Relaxed crystal structures

Tm(OH)2Cl (Pnma), relaxed in r2SCAN+D4:
{"group": "Pnma", "cell": {"a": 12.583, "b": 3.511, "c": 6.138}, "sites": [["Tm", "4c", 0.0534, 0.25, 0.2496], ["O", "4c", 0.0462, 0.25, 0.6306], ["O", "4c", 0.4201, 0.25, 0.5008], ["H", "4c", 0.1173, 0.25, 0.6912], ["H", "4c", 0.3469, 0.25, 0.4521], ["Cl", "4c", 0.2875, 0.25, 0.8888]]}

TmOCl (R-3m), relaxed in r2SCAN+D4:
{"group": "R-3m", "cell": {"a": 3.704, "c": 27.933}, "sites": [["Tm", "6c", 0, 0, 0.1167], ["O", "6c", 0, 0, 0.1964], ["Cl", "6c", 0, 0, 0.3887]]}

TmOI (P4/nmm), relaxed in r2SCAN+rVV10:
{"group": "P4/nmm", "origin": 2, "cell": {"a": 3.849, "c": 9.155}, "sites": [["Tm", "2c", 0.25, 0.25, 0.1154], ["O", "2a", 0.75, 0.25, 0], ["I", "2c", 0.25, 0.25, 0.6787]]}

TmOBr (P4/nmm), relaxed in r2SCAN+D4:
{"group": "P4/nmm", "origin": 2, "cell": {"a": 3.754, "c": 8.417}, "sites": [["Tm", "2c", 0.25, 0.25, 0.1307], ["O", "2a", 0.75, 0.25, 0], ["Br", "2c", 0.25, 0.25, 0.674]]}

TmOBr (R-3m), relaxed in r2SCAN+D4:
{"group": "R-3m", "cell": {"a": 3.744, "c": 29.648}, "sites": [["Tm", "6c", 0, 0, 0.12], ["O", "6c", 0, 0, 0.1948], ["Br", "6c", 0, 0, 0.3892]]}

TmYO2Cl2 (P3m1), relaxed in r2SCAN+D4:
{"group": "P3m1", "cell": {"a": 3.745, "c": 18.701}, "sites": [["Cl", "1a", 0, 0, 0.0849], ["Tm", "1b", "1/3", "2/3", 0.1756], ["O", "1c", "2/3", "1/3", 0.2052], ["O", "1b", "1/3", "2/3", 0.2936], ["Tm", "1c", "2/3", "1/3", 0.3232], ["Cl", "1a", 0, 0, 0.4139], ["Cl", "1b", "1/3", "2/3", 0.5786], ["Y", "1c", "2/3", "1/3", 0.672], ["O", "1a", 0, 0, 0.7035], ["O", "1c", "2/3", "1/3", 0.7945], ["Y", "1a", 0, 0, 0.826], ["Cl", "1b", "1/3", "2/3", 0.9194]]}

TmYO2BrCl (P3m1), relaxed in r2SCAN+D4:
{"group": "P3m1", "cell": {"a": 3.765, "c": 19.29}, "sites": [["Br", "1a", 0, 0, 0.0798], ["Tm", "1b", "1/3", "2/3", 0.1779], ["O", "1c", "2/3", "1/3", 0.2062], ["O", "1b", "1/3", "2/3", 0.2925], ["Tm", "1c", "2/3", "1/3", 0.3208], ["Br", "1a", 0, 0, 0.419], ["Cl", "1b", "1/3", "2/3", 0.5844], ["Y", "1c", "2/3", "1/3", 0.6745], ["O", "1a", 0, 0, 0.7048], ["O", "1c", "2/3", "1/3", 0.7928], ["Y", "1a", 0, 0, 0.8231], ["Cl", "1b", "1/3", "2/3", 0.9132]]}

TmY2O3BrCl2 (P-3m1), relaxed in r2SCAN+D4:
{"group": "P-3m1", "cell": {"a": 3.772, "c": 28.647}, "sites": [["Br", "2c", 0, 0, 0.114], ["Tm", "2d", "2/3", "1/3", 0.048], ["O", "2d", "1/3", "2/3", 0.029], ["Cl", "2d", "1/3", "2/3", 0.2254], ["Y", "2d", "2/3", "1/3", 0.286], ["O", "2c", 0, 0, 0.3063], ["O", "2d", "2/3", "1/3", 0.3655], ["Y", "2c", 0, 0, 0.3858], ["Cl", "2d", "1/3", "2/3", 0.4464]]}

Tm2CdO2Cl4 (P-3m1), relaxed in r2SCAN+D4:
{"group": "P-3m1", "cell": {"a": 3.733, "c": 15.302}, "sites": [["Cl", "2c", 0, 0, 0.2017], ["Tm", "2d", "2/3", "1/3", 0.0905], ["O", "2d", "1/3", "2/3", 0.0541], ["Cl", "2d", "1/3", "2/3", 0.4025], ["Cd", "1b", 0, 0, 0.5]]}

TmBi2O4I (P4/mmm), relaxed in r2SCAN+rVV10:
{"group": "P4/mmm", "cell": {"a": 3.865, "c": 9.549}, "sites": [["Tm", "1a", 0, 0, 0], ["O", "4i", 0, 0.5, 0.1394], ["Bi", "2h", 0.5, 0.5, 0.2552], ["I", "1b", 0, 0, 0.5]]}

Tm2ZnO2Cl4 (P-3m1), relaxed in r2SCAN+D4:
{"group": "P-3m1", "cell": {"a": 3.665, "c": 15.123}, "sites": [["Cl", "2c", 0, 0, 0.2076], ["Tm", "2d", "2/3", "1/3", 0.0932], ["O", "2d", "1/3", "2/3", 0.0551], ["Cl", "2d", "1/3", "2/3", 0.4132], ["Zn", "1b", 0, 0, 0.5]]}

Tm2CdO2Cl4 (P-4m2), relaxed in r2SCAN+D4:
{"group": "P-4m2", "cell": {"a": 3.735, "c": 13.476}, "sites": [["O", "1a", 0, 0, 0], ["O", "1b", 0.5, 0.5, 0], ["Tm", "2g", 0, 0.5, 0.0823], ["Cl", "2g", 0, 0.5, 0.8094], ["Cl", "2g", 0, 0.5, 0.3812], ["Cd", "1d", 0, 0, 0.5]]}
